Relaxed structures from a DFT study of these cases:
- bis(ethylcyclopentadienyl)ruthenium adsorbed on a full inhibitor layer of ethanol (bound by EtOH → C2H5O* + ½ H2; 6.7 per nm²) on bare TiN(100)
- the reaction [C2H5O]* + Ru(EtCp)2 → EtCp* + [C2H5O]Ru(EtCp) (Ru(EtCp)2 = bis(ethylcyclopentadienyl)ruthenium) at a full inhibitor layer of ethanol (bound by EtOH → C2H5O* + ½ H2; 6.7 per nm²) on bare TiN(100)
- the reaction Ru(EtCp)2 → C14H17Ru* + H* (by C-H scission, on the surface's metal atoms; Ru(EtCp)2 = bis(ethylcyclopentadienyl)ruthenium) at a full inhibitor layer of ethanol (bound by EtOH → C2H5O* + ½ H2; 6.7 per nm²) on bare TiN(100)
- bis(ethylcyclopentadienyl)ruthenium adsorbed on a full inhibitor layer of ethanol (bound by EtOH → C2H5O* + ½ H2; 6.7 per nm²), less one molecule per cell, on bare TiN(100)
- the reaction [C2H5O]* + Ru(EtCp)2 → EtCp* + [C2H5O]Ru(EtCp) (Ru(EtCp)2 = bis(ethylcyclopentadienyl)ruthenium) at a full inhibitor layer of ethanol (bound by EtOH → C2H5O* + ½ H2; 6.7 per nm²), less one molecule per cell, on bare TiN(100)

They can include metastable forms and reference structures, such as a clean host or a free molecule. Learned potentials proposed many of the starting structures, and made any amorphous part.

A slab (C38H78N80O12RuTi80), relaxed in r2SCAN+rVV10 with the first 80 atoms held:
289
Lattice="13.3585 0 0 0 13.3585 0 0 0 30" pbc="T T F"
N 0 0 6
N 6.679 0 6
Ti 4.676 0.668 6
Ti 11.355 0.668 6
N 2.672 1.336 6
N 9.351 1.336 6
Ti 0.668 2.004 6
Ti 7.347 2.004 6
N 5.343 2.672 6
N 12.023 2.672 6
Ti 3.34 3.34 6
Ti 10.019 3.34 6
N 1.336 4.008 6
N 8.015 4.008 6
Ti 6.011 4.676 6
Ti 12.691 4.676 6
N 4.008 5.343 6
N 10.687 5.343 6
Ti 2.004 6.011 6
Ti 8.683 6.011 6
N 0 6.679 6
N 6.679 6.679 6
Ti 4.676 7.347 6
Ti 11.355 7.347 6
N 2.672 8.015 6
N 9.351 8.015 6
Ti 0.668 8.683 6
Ti 7.347 8.683 6
N 5.343 9.351 6
N 12.023 9.351 6
Ti 3.34 10.019 6
Ti 10.019 10.019 6
N 1.336 10.687 6
N 8.015 10.687 6
Ti 6.011 11.355 6
Ti 12.691 11.355 6
N 4.008 12.023 6
N 10.687 12.023 6
Ti 2.004 12.691 6
Ti 8.683 12.691 6
Ti 0 0 8.112
Ti 6.679 0 8.112
N 4.676 0.668 8.112
N 11.355 0.668 8.112
Ti 2.672 1.336 8.112
Ti 9.351 1.336 8.112
N 0.668 2.004 8.112
N 7.347 2.004 8.112
Ti 5.343 2.672 8.112
Ti 12.023 2.672 8.112
N 3.34 3.34 8.112
N 10.019 3.34 8.112
Ti 1.336 4.008 8.112
Ti 8.015 4.008 8.112
N 6.011 4.676 8.112
N 12.691 4.676 8.112
Ti 4.008 5.343 8.112
Ti 10.687 5.343 8.112
N 2.004 6.011 8.112
N 8.683 6.011 8.112
Ti 0 6.679 8.112
Ti 6.679 6.679 8.112
N 4.676 7.347 8.112
N 11.355 7.347 8.112
Ti 2.672 8.015 8.112
Ti 9.351 8.015 8.112
N 0.668 8.683 8.112
N 7.347 8.683 8.112
Ti 5.343 9.351 8.112
Ti 12.023 9.351 8.112
N 3.34 10.019 8.112
N 10.019 10.019 8.112
Ti 1.336 10.687 8.112
Ti 8.015 10.687 8.112
N 6.011 11.355 8.112
N 12.691 11.355 8.112
Ti 4.008 12.023 8.112
Ti 10.687 12.023 8.112
N 2.004 12.691 8.112
N 8.683 12.691 8.112
Ti 4.666 0.636 10.227
Ti 11.391 0.688 10.229
N 9.357 1.333 10.238
Ti 0.671 1.975 10.24
Ti 7.347 2.005 10.223
N 5.345 2.671 10.242
Ti 3.337 3.328 10.226
Ti 10.026 3.367 10.217
N 1.333 4.013 10.244
Ti 12.659 4.645 10.214
Ti 6.018 4.71 10.219
Ti 2.043 6.043 10.219
Ti 8.681 5.975 10.217
N 0.004 6.671 10.231
Ti 4.66 7.322 10.222
Ti 11.353 7.353 10.218
N 9.348 8.009 10.231
Ti 0.663 8.687 10.223
Ti 7.344 8.685 10.217
N 5.341 9.352 10.239
N 12.02 9.352 10.248
Ti 3.336 10.014 10.23
Ti 10.023 10.032 10.209
N 1.335 10.7 10.237
Ti 6.021 11.387 10.219
Ti 12.676 11.355 10.231
N 10.681 12.036 10.237
Ti 2.013 12.73 10.238
Ti 8.658 12.657 10.211
N 6.678 0.007 10.259
N 2.676 1.341 10.268
N 12.029 2.668 10.265
N 8.015 4.001 10.26
N 4.011 5.336 10.267
N 10.686 5.349 10.259
N 6.682 6.686 10.26
N 2.671 8.023 10.26
N 8.011 10.68 10.258
N 4.003 12.018 10.27
N 0.003 13.347 10.271
Ti 9.353 1.35 12.201
Ti 5.353 2.664 12.208
Ti 1.341 4.006 12.22
Ti 13.352 6.708 12.199
Ti 9.359 8.023 12.201
Ti 5.335 9.351 12.204
Ti 1.33 10.662 12.212
N 4.682 0.674 12.324
N 11.355 0.686 12.29
N 0.681 2.004 12.329
N 7.351 2 12.305
N 3.344 3.339 12.3
N 10.026 3.324 12.301
N 6.026 4.667 12.299
N 12.703 4.686 12.291
N 1.99 6.012 12.333
N 8.689 6.02 12.298
N 4.672 7.366 12.303
N 11.357 7.354 12.301
N 0.655 8.688 12.319
N 7.346 8.687 12.285
N 3.331 10.007 12.319
N 10.016 10.01 12.304
N 6.012 11.338 12.289
N 12.681 11.339 12.307
Ti 10.658 12.002 12.299
N 1.997 12.692 12.325
N 8.68 12.694 12.29
Ti 4.009 5.346 12.541
Ti 10.706 5.337 12.536
Ti 6.703 6.684 12.529
Ti 4.002 12.037 12.547
Ti 13.344 13.328 12.466
Ti 12.037 2.674 12.576
Ti 8.011 4.009 12.555
Ti 2.666 8.012 12.618
Ti 11.994 9.371 12.559
Ti 8.006 10.663 12.589
Ti 6.71 13.345 12.552
Ti 2.687 1.374 12.652
O 4.118 5.227 14.347
O 6.719 6.849 14.345
O 6.756 0.061 14.38
O 2.759 1.495 14.449
O 12.115 2.75 14.38
O 8.049 3.92 14.36
O 10.715 5.456 14.359
O 2.597 7.975 14.427
O 12.002 9.315 14.388
O 8.013 10.634 14.361
O 3.969 11.875 14.358
O 10.746 12.294 14.379
H 11.751 12.564 14.38
H 0.938 0.069 14.499
H 10.417 0.96 14.601
H 0.221 5.019 14.71
C 13.276 13.121 14.749
H 1.326 3.596 14.783
H 8.984 13.247 14.762
H 6.225 8.762 14.878
H 4.153 9.895 14.877
C 10.039 0.013 15.015
H 10.317 7.36 14.982
H 12.679 7.469 14.953
H 0.504 8.785 15.01
H 6.145 1.883 15.084
H 5.93 4.688 15.115
H 12.813 0.657 15.173
H 8.503 2.138 15.234
H 4.656 3.449 15.168
H 8.985 6.195 15.166
C 6.109 7.725 15.244
C 12.817 8.537 15.218
H 5.016 0.533 15.309
C 6.072 0.812 15.345
C 0.523 4.148 15.292
C 4.864 4.52 15.303
C 10.072 6.319 15.259
H 5.034 7.51 15.272
C 3.809 10.851 15.297
C 8.657 3.214 15.401
H 9.739 3.402 15.371
H 0.664 11.203 15.439
H 2.865 6.298 15.526
H 2.737 10.711 15.498
C 12.686 3.251 15.55
H 1.24 6.948 15.569
C 2.299 7.224 15.578
C 8.094 10.639 15.748
C 2.58 1.083 15.783
H 9.414 8.957 15.785
C 0.011 12.004 15.809
H 2.942 0.054 15.869
H 10.245 10.495 15.93
H 12.397 11.523 15.929
H 1.512 1.066 15.99
H 11.921 3.812 16.099
H 8.045 11.676 16.095
H 12.999 2.408 16.179
H 0.942 4.506 16.237
C 9.35 9.952 16.227
H 7.217 10.124 16.154
H 5.618 11.299 16.321
C 10.247 0.018 16.515
C 6.734 7.601 16.623
H 7.78 7.901 16.602
C 4.568 11.165 16.566
C 6.635 0.598 16.74
H 4.289 2.109 16.663
C 8.063 3.615 16.739
C 4.508 4.938 16.72
C 10.528 6.055 16.682
C 12.522 8.73 16.692
H 7.689 0.868 16.785
C 3.221 1.979 16.814
H 2.748 2.958 16.809
H 7.017 3.316 16.8
H 11.609 6.178 16.771
C 2.614 7.988 16.846
H 11.299 13.296 16.773
H 9.87 0.951 16.94
H 8.116 4.697 16.867
H 3.453 4.775 16.936
H 4.72 5.993 16.881
H 3.67 8.257 16.888
H 11.472 8.55 16.912
H 2.02 8.9 16.915
H 10.275 5.04 16.986
H 6.688 6.568 16.967
H 12.778 9.736 17.025
H 4.202 12.08 17.035
H 9.727 12.547 16.992
H 6.536 12.918 17.049
C 0.531 12.432 17.171
H 13.116 8.022 17.277
H 6.209 8.231 17.347
H 9.317 9.839 17.314
H 4.476 10.351 17.29
H 5.091 4.36 17.441
H 10.044 6.746 17.377
H 6.099 1.212 17.467
H 12.818 0.993 17.634
H 8.603 3.14 17.562
H 2.054 10.864 17.622
H 2.386 7.368 17.718
H 3.063 1.531 17.797
C 0.199 0.26 17.911
C 1.58 11.79 17.903
H 10.756 10.537 18.556
C 1.059 0.362 19.049
C 1.92 12.58 19.045
H 9.646 12.857 19.164
Ru 13.223 11.936 19.251
C 11.379 10.78 19.402
H 11.341 1.314 19.461
H 12.805 9.054 19.501
H 1.06 1.162 19.774
H 2.688 12.355 19.77
C 12.465 9.996 19.899
C 10.165 12.982 20.116
H 9.796 1.758 20.213
C 11.251 11.956 20.211
C 10.639 1.065 20.259
H 9.424 12.767 20.896
C 13.02 10.684 21.019
H 11.15 1.226 21.21
C 12.278 11.89 21.208
H 0.501 10.356 21.613
H 12.461 12.626 21.976

A slab (C36H73N80O11RuTi80), relaxed in r2SCAN+rVV10 with the first 80 atoms held:
281
Lattice="13.3585 0 0 0 13.3585 0 0 0 30" pbc="T T F"
N 0 0 6
N 6.679 0 6
Ti 4.676 0.668 6
Ti 11.355 0.668 6
N 2.672 1.336 6
N 9.351 1.336 6
Ti 0.668 2.004 6
Ti 7.347 2.004 6
N 5.343 2.672 6
N 12.023 2.672 6
Ti 3.34 3.34 6
Ti 10.019 3.34 6
N 1.336 4.008 6
N 8.015 4.008 6
Ti 6.011 4.676 6
Ti 12.691 4.676 6
N 4.008 5.343 6
N 10.687 5.343 6
Ti 2.004 6.011 6
Ti 8.683 6.011 6
N 0 6.679 6
N 6.679 6.679 6
Ti 4.676 7.347 6
Ti 11.355 7.347 6
N 2.672 8.015 6
N 9.351 8.015 6
Ti 0.668 8.683 6
Ti 7.347 8.683 6
N 5.343 9.351 6
N 12.023 9.351 6
Ti 3.34 10.019 6
Ti 10.019 10.019 6
N 1.336 10.687 6
N 8.015 10.687 6
Ti 6.011 11.355 6
Ti 12.691 11.355 6
N 4.008 12.023 6
N 10.687 12.023 6
Ti 2.004 12.691 6
Ti 8.683 12.691 6
Ti 0 0 8.112
Ti 6.679 0 8.112
N 4.676 0.668 8.112
N 11.355 0.668 8.112
Ti 2.672 1.336 8.112
Ti 9.351 1.336 8.112
N 0.668 2.004 8.112
N 7.347 2.004 8.112
Ti 5.343 2.672 8.112
Ti 12.023 2.672 8.112
N 3.34 3.34 8.112
N 10.019 3.34 8.112
Ti 1.336 4.008 8.112
Ti 8.015 4.008 8.112
N 6.011 4.676 8.112
N 12.691 4.676 8.112
Ti 4.008 5.343 8.112
Ti 10.687 5.343 8.112
N 2.004 6.011 8.112
N 8.683 6.011 8.112
Ti 0 6.679 8.112
Ti 6.679 6.679 8.112
N 4.676 7.347 8.112
N 11.355 7.347 8.112
Ti 2.672 8.015 8.112
Ti 9.351 8.015 8.112
N 0.668 8.683 8.112
N 7.347 8.683 8.112
Ti 5.343 9.351 8.112
Ti 12.023 9.351 8.112
N 3.34 10.019 8.112
N 10.019 10.019 8.112
Ti 1.336 10.687 8.112
Ti 8.015 10.687 8.112
N 6.011 11.355 8.112
N 12.691 11.355 8.112
Ti 4.008 12.023 8.112
Ti 10.687 12.023 8.112
N 2.004 12.691 8.112
N 8.683 12.691 8.112
Ti 4.675 0.64 10.223
Ti 11.362 0.709 10.215
N 9.349 1.332 10.243
Ti 0.671 2.005 10.222
Ti 7.351 2.008 10.229
N 5.346 2.673 10.246
Ti 3.341 3.334 10.226
Ti 10.023 3.367 10.225
N 1.333 4.021 10.239
Ti 12.651 4.641 10.217
Ti 6.018 4.712 10.223
Ti 2.041 6.039 10.219
Ti 8.677 5.979 10.228
N 0.003 6.667 10.236
Ti 4.668 7.319 10.222
Ti 11.353 7.361 10.222
N 9.346 8.005 10.237
Ti 0.668 8.684 10.22
Ti 7.347 8.682 10.224
N 5.343 9.351 10.245
Ti 3.336 10.01 10.222
Ti 10.018 10.019 10.221
N 1.339 10.699 10.231
Ti 12.681 11.315 10.217
Ti 6.016 11.384 10.222
N 10.683 12.033 10.237
Ti 2.041 12.722 10.212
Ti 8.644 12.656 10.211
N 0.003 13.348 10.236
N 6.677 0.006 10.265
N 2.677 1.343 10.258
N 12.02 2.67 10.263
N 8.013 4.002 10.263
N 4.01 5.337 10.268
N 10.684 5.352 10.266
N 6.682 6.685 10.263
N 2.674 8.021 10.257
N 12.021 9.346 10.255
N 8.011 10.678 10.259
N 4.01 12.016 10.266
Ti 13.352 0.015 12.208
Ti 9.357 1.332 12.214
Ti 5.342 2.669 12.215
Ti 1.33 3.993 12.217
Ti 13.355 6.702 12.205
Ti 9.36 8.027 12.217
Ti 5.342 9.35 12.212
Ti 1.327 10.679 12.211
Ti 10.693 12.007 12.21
N 4.672 0.681 12.316
N 11.349 0.65 12.343
N 0.666 2.002 12.297
N 7.349 2 12.303
N 3.335 3.333 12.312
N 10.024 3.324 12.311
N 6.018 4.665 12.31
N 12.699 4.677 12.313
N 1.987 6.016 12.329
N 8.682 6.018 12.304
N 4.671 7.363 12.312
N 11.363 7.364 12.312
N 0.661 8.687 12.306
N 7.347 8.691 12.31
N 3.335 10.01 12.306
N 10.031 10.016 12.312
N 6.016 11.336 12.308
N 12.693 11.367 12.341
N 1.986 12.691 12.32
N 8.698 12.692 12.322
Ti 10.707 5.337 12.54
Ti 3.991 5.354 12.546
Ti 3.991 12.029 12.541
Ti 2.67 1.343 12.565
Ti 12.023 2.657 12.596
Ti 8.007 4.005 12.567
Ti 6.696 6.68 12.572
Ti 2.671 8.03 12.576
Ti 12.023 9.355 12.58
Ti 8.011 10.672 12.572
Ti 6.695 13.352 12.564
O 6.663 0.097 14.372
O 2.545 1.32 14.386
O 12.095 2.631 14.396
O 8.052 3.876 14.373
O 4.025 5.19 14.363
O 10.7 5.525 14.36
O 6.683 6.809 14.371
O 2.567 8.024 14.395
O 12.145 9.437 14.409
O 8.154 10.679 14.378
O 3.998 11.863 14.355
H 4.357 3.22 14.81
H 0.102 4.923 14.806
H 10.242 7.49 14.763
H 4.336 9.899 14.831
H 1.217 3.524 14.981
H 0.709 9.884 14.983
H 10.053 11.208 14.955
H 0.689 0.83 15.094
H 8.512 2.038 15.148
H 5.716 4.339 15.132
H 2.04 6.207 15.149
H 6.434 8.704 15.096
H 12.895 11.216 15.104
H 4.901 0.666 15.234
H 6.173 1.906 15.187
H 9.806 3.257 15.201
C 4.625 4.224 15.187
H 9.023 6.281 15.245
C 10.101 6.479 15.196
H 0.762 7.45 15.183
C 4.541 10.909 15.227
H 1.923 12.901 15.177
C 1.753 0.62 15.308
C 8.727 3.108 15.33
C 1.843 7.268 15.331
H 5.042 7.601 15.282
C 6.137 7.67 15.336
C 13.023 10.131 15.254
H 5.631 11.047 15.272
C 9.012 11.255 15.325
C 5.979 0.834 15.35
C 0.376 4.072 15.43
H 8.741 12.312 15.448
C 12.533 3.167 15.61
H 11.708 3.739 16.05
H 12.762 2.347 16.303
H 10.298 1.184 16.449
H 0.718 4.458 16.395
H 11.816 6.611 16.49
H 9.221 9.473 16.51
H 2.836 10.876 16.541
C 4.142 4.343 16.619
C 10.737 6.458 16.573
C 8.918 10.514 16.643
C 3.917 11.022 16.605
H 12.695 0.015 16.736
C 6.453 0.437 16.734
C 2.092 1.036 16.727
C 8.297 3.493 16.734
H 3.059 4.22 16.672
C 6.632 7.312 16.724
C 2.244 7.631 16.747
C 12.772 9.778 16.706
H 7.514 0.661 16.847
H 7.709 7.47 16.807
H 3.153 0.862 16.919
H 1.887 2.098 16.878
H 7.237 3.283 16.891
H 8.456 4.562 16.888
H 6.421 6.264 16.946
H 3.309 7.442 16.892
H 12.896 8.707 16.867
H 6.314 12.725 16.894
H 4.399 5.318 17.035
H 2.05 8.684 16.952
H 11.759 10.061 16.995
H 7.889 10.53 17.012
H 4.105 12.007 17.036
H 10.559 5.501 17.067
H 4.605 3.569 17.239
H 10.327 7.252 17.202
C 10.597 0.563 17.28
H 4.327 10.262 17.274
H 0.117 10.31 17.351
H 9.564 10.98 17.389
C 11.873 13.303 17.432
H 1.508 0.466 17.454
H 5.9 0.982 17.504
H 8.879 2.943 17.479
H 1.685 7.028 17.468
H 6.138 7.935 17.475
H 12.295 3.996 18.154
C 9.805 0.206 18.416
H 8.783 0.502 18.6
C 11.868 12.57 18.657
Ru 11.537 1.316 19.112
C 12.208 3.404 19.052
H 12.692 11.996 19.051
H 0.873 2.466 19.251
C 10.582 12.718 19.271
C 13.232 2.599 19.634
H 10.105 3.801 19.69
C 11.046 3.304 19.872
H 9.517 11.152 20.218
C 10.095 12.038 20.512
C 12.696 2.005 20.818
H 8.701 1.621 20.922
C 11.339 2.438 20.975
H 11.856 10.867 21.006
H 9.39 12.698 21.026
H 13.225 1.346 21.491
C 11.207 11.616 21.463
H 8.68 3.262 21.564
H 11.828 12.472 21.734
C 8.952 2.23 21.792
C 10.435 2.108 22.122
H 10.797 11.183 22.376
H 10.66 1.095 22.468
H 8.337 1.905 22.632
H 10.674 2.774 22.961

A slab (C36H73N80O11RuTi80), relaxed in r2SCAN+rVV10 with the first 80 atoms held:
281
Lattice="13.3585 0 0 0 13.3585 0 0 0 30" pbc="T T F"
N 0 0 6
N 6.679 0 6
Ti 4.676 0.668 6
Ti 11.355 0.668 6
N 2.672 1.336 6
N 9.351 1.336 6
Ti 0.668 2.004 6
Ti 7.347 2.004 6
N 5.343 2.672 6
N 12.023 2.672 6
Ti 3.34 3.34 6
Ti 10.019 3.34 6
N 1.336 4.008 6
N 8.015 4.008 6
Ti 6.011 4.676 6
Ti 12.691 4.676 6
N 4.008 5.343 6
N 10.687 5.343 6
Ti 2.004 6.011 6
Ti 8.683 6.011 6
N 0 6.679 6
N 6.679 6.679 6
Ti 4.676 7.347 6
Ti 11.355 7.347 6
N 2.672 8.015 6
N 9.351 8.015 6
Ti 0.668 8.683 6
Ti 7.347 8.683 6
N 5.343 9.351 6
N 12.023 9.351 6
Ti 3.34 10.019 6
Ti 10.019 10.019 6
N 1.336 10.687 6
N 8.015 10.687 6
Ti 6.011 11.355 6
Ti 12.691 11.355 6
N 4.008 12.023 6
N 10.687 12.023 6
Ti 2.004 12.691 6
Ti 8.683 12.691 6
Ti 0 0 8.112
Ti 6.679 0 8.112
N 4.676 0.668 8.112
N 11.355 0.668 8.112
Ti 2.672 1.336 8.112
Ti 9.351 1.336 8.112
N 0.668 2.004 8.112
N 7.347 2.004 8.112
Ti 5.343 2.672 8.112
Ti 12.023 2.672 8.112
N 3.34 3.34 8.112
N 10.019 3.34 8.112
Ti 1.336 4.008 8.112
Ti 8.015 4.008 8.112
N 6.011 4.676 8.112
N 12.691 4.676 8.112
Ti 4.008 5.343 8.112
Ti 10.687 5.343 8.112
N 2.004 6.011 8.112
N 8.683 6.011 8.112
Ti 0 6.679 8.112
Ti 6.679 6.679 8.112
N 4.676 7.347 8.112
N 11.355 7.347 8.112
Ti 2.672 8.015 8.112
Ti 9.351 8.015 8.112
N 0.668 8.683 8.112
N 7.347 8.683 8.112
Ti 5.343 9.351 8.112
Ti 12.023 9.351 8.112
N 3.34 10.019 8.112
N 10.019 10.019 8.112
Ti 1.336 10.687 8.112
Ti 8.015 10.687 8.112
N 6.011 11.355 8.112
N 12.691 11.355 8.112
Ti 4.008 12.023 8.112
Ti 10.687 12.023 8.112
N 2.004 12.691 8.112
N 8.683 12.691 8.112
Ti 4.674 0.639 10.223
Ti 11.361 0.71 10.215
N 9.349 1.332 10.243
Ti 0.672 2.006 10.223
Ti 7.351 2.008 10.229
N 5.346 2.673 10.246
Ti 3.34 3.334 10.227
Ti 10.023 3.367 10.225
N 1.333 4.021 10.238
Ti 12.652 4.64 10.217
Ti 6.017 4.711 10.223
Ti 2.042 6.039 10.22
Ti 8.676 5.978 10.227
N 0.003 6.668 10.236
Ti 4.667 7.318 10.223
Ti 11.352 7.361 10.22
N 9.346 8.005 10.236
Ti 0.669 8.685 10.219
Ti 7.347 8.683 10.225
N 5.343 9.351 10.246
Ti 3.336 10.011 10.223
Ti 10.018 10.02 10.22
N 1.34 10.699 10.231
Ti 12.682 11.316 10.217
Ti 6.016 11.384 10.222
N 10.683 12.033 10.236
Ti 2.041 12.722 10.213
Ti 8.644 12.656 10.211
N 0.002 13.349 10.236
N 6.677 0.005 10.265
N 2.676 1.343 10.259
N 12.02 2.669 10.264
N 8.013 4.002 10.264
N 4.01 5.337 10.268
N 10.684 5.351 10.265
N 6.682 6.685 10.264
N 2.674 8.021 10.257
N 12.021 9.347 10.254
N 8.01 10.678 10.259
N 4.01 12.016 10.267
Ti 13.351 0.016 12.208
Ti 9.358 1.331 12.214
Ti 5.342 2.669 12.214
Ti 1.33 3.994 12.219
Ti 13.355 6.703 12.204
Ti 9.36 8.028 12.216
Ti 5.343 9.35 12.213
Ti 1.327 10.68 12.211
Ti 10.693 12.006 12.21
N 4.672 0.681 12.315
N 11.349 0.651 12.345
N 0.665 2.002 12.3
N 7.349 1.998 12.301
N 3.336 3.333 12.313
N 10.025 3.324 12.311
N 6.019 4.664 12.313
N 12.699 4.678 12.31
N 1.987 6.017 12.33
N 8.682 6.017 12.303
N 4.671 7.363 12.311
N 11.363 7.364 12.308
N 0.662 8.687 12.305
N 7.348 8.691 12.311
N 3.336 10.011 12.307
N 10.03 10.017 12.308
N 6.016 11.336 12.31
N 12.693 11.368 12.34
N 1.985 12.691 12.321
N 8.698 12.691 12.321
Ti 10.707 5.339 12.535
Ti 3.991 12.028 12.547
Ti 2.669 1.342 12.57
Ti 12.023 2.66 12.599
Ti 8.008 4.003 12.569
Ti 3.992 5.352 12.552
Ti 6.696 6.678 12.569
Ti 2.671 8.031 12.576
Ti 12.022 9.354 12.569
Ti 8.012 10.672 12.574
Ti 6.695 13.351 12.562
O 6.664 0.099 14.371
O 2.555 1.327 14.386
O 12.095 2.646 14.403
O 8.063 3.86 14.375
O 4.025 5.198 14.366
O 10.705 5.532 14.354
O 6.684 6.811 14.37
O 2.566 8.034 14.395
O 12.131 9.433 14.398
O 8.163 10.687 14.38
O 3.992 11.869 14.36
H 0.052 4.95 14.776
H 10.259 7.502 14.754
H 4.308 3.244 14.902
H 1.23 3.594 14.899
H 4.301 9.912 14.878
H 6.403 8.719 15.049
H 0.685 9.878 15.002
H 10.066 11.197 14.961
H 8.595 2.03 15.133
H 5.706 4.336 15.144
H 12.872 11.211 15.104
H 4.916 0.712 15.228
H 0.726 0.849 15.171
H 6.217 1.923 15.178
H 9.852 3.286 15.16
C 4.613 4.255 15.225
H 2.055 6.227 15.179
H 9.028 6.301 15.23
C 10.108 6.492 15.185
H 0.759 7.45 15.169
C 5.997 0.856 15.344
C 8.783 3.106 15.313
C 1.84 7.289 15.336
H 5.044 7.587 15.295
C 6.138 7.684 15.322
C 12.995 10.125 15.256
C 4.51 10.926 15.258
H 5.601 11.054 15.317
C 9.021 11.285 15.314
H 1.984 12.95 15.294
C 1.799 0.672 15.367
C 0.387 4.109 15.384
H 8.772 12.353 15.386
C 12.587 3.158 15.607
H 11.775 3.686 16.125
H 12.884 2.322 16.252
H 0.756 4.51 16.331
H 10.767 1.021 16.444
H 11.817 6.611 16.488
H 2.786 10.922 16.548
C 10.737 6.462 16.564
H 9.181 9.557 16.585
C 3.865 11.076 16.623
C 6.458 0.45 16.73
C 2.17 1.183 16.747
C 8.376 3.474 16.727
H 3.083 4.383 16.743
C 4.167 4.469 16.658
C 6.675 7.38 16.708
C 2.213 7.689 16.749
C 12.716 9.771 16.7
C 8.89 10.607 16.662
H 7.529 0.625 16.836
H 2.006 2.26 16.812
H 7.748 7.569 16.758
H 3.226 0.989 16.945
H 7.333 3.215 16.921
H 8.489 4.55 16.877
H 3.28 7.528 16.914
H 1.992 8.742 16.931
H 12.821 8.697 16.858
H 6.27 12.748 16.901
H 4.46 5.459 17.01
H 10.556 5.497 17.041
H 6.498 6.334 16.965
H 11.702 10.068 16.975
H 7.855 10.655 17.008
H 4.042 12.073 17.03
H 12.964 12.996 17.145
H 10.324 7.248 17.2
H 4.623 3.72 17.312
H 4.268 10.337 17.321
C 10.899 0.467 17.364
H 0.058 10.286 17.358
H 9.526 11.099 17.402
H 1.573 0.698 17.523
H 5.934 1.027 17.498
H 9.009 2.954 17.451
H 1.658 7.089 17.475
H 6.183 8.012 17.452
C 12.067 13.091 17.739
H 0.163 3.384 18.182
C 9.943 0.331 18.419
H 8.954 0.76 18.441
H 1.174 11.78 18.542
H 11 4.119 18.793
C 11.847 12.499 19.028
C 12.972 3.097 19.064
Ru 11.716 1.314 19.207
C 11.638 3.487 19.392
C 10.524 12.875 19.437
H 12.531 10.55 19.493
C 0.883 11.853 19.592
C 12.755 11.583 19.788
H 8.59 2.517 19.937
H 1.137 12.857 19.933
H 8.909 4.25 19.961
C 0.101 2.264 20.115
H 1.485 11.134 20.149
H 1.084 1.819 20.162
H 10.054 12.587 20.366
C 8.79 3.367 20.592
C 11.288 2.897 20.651
H 12.506 11.654 20.85
C 12.424 2.139 21.089
H 7.917 3.529 21.225
C 10.032 3.112 21.436
H 12.477 1.572 22.007
H 9.872 2.245 22.083
H 10.191 3.965 22.108
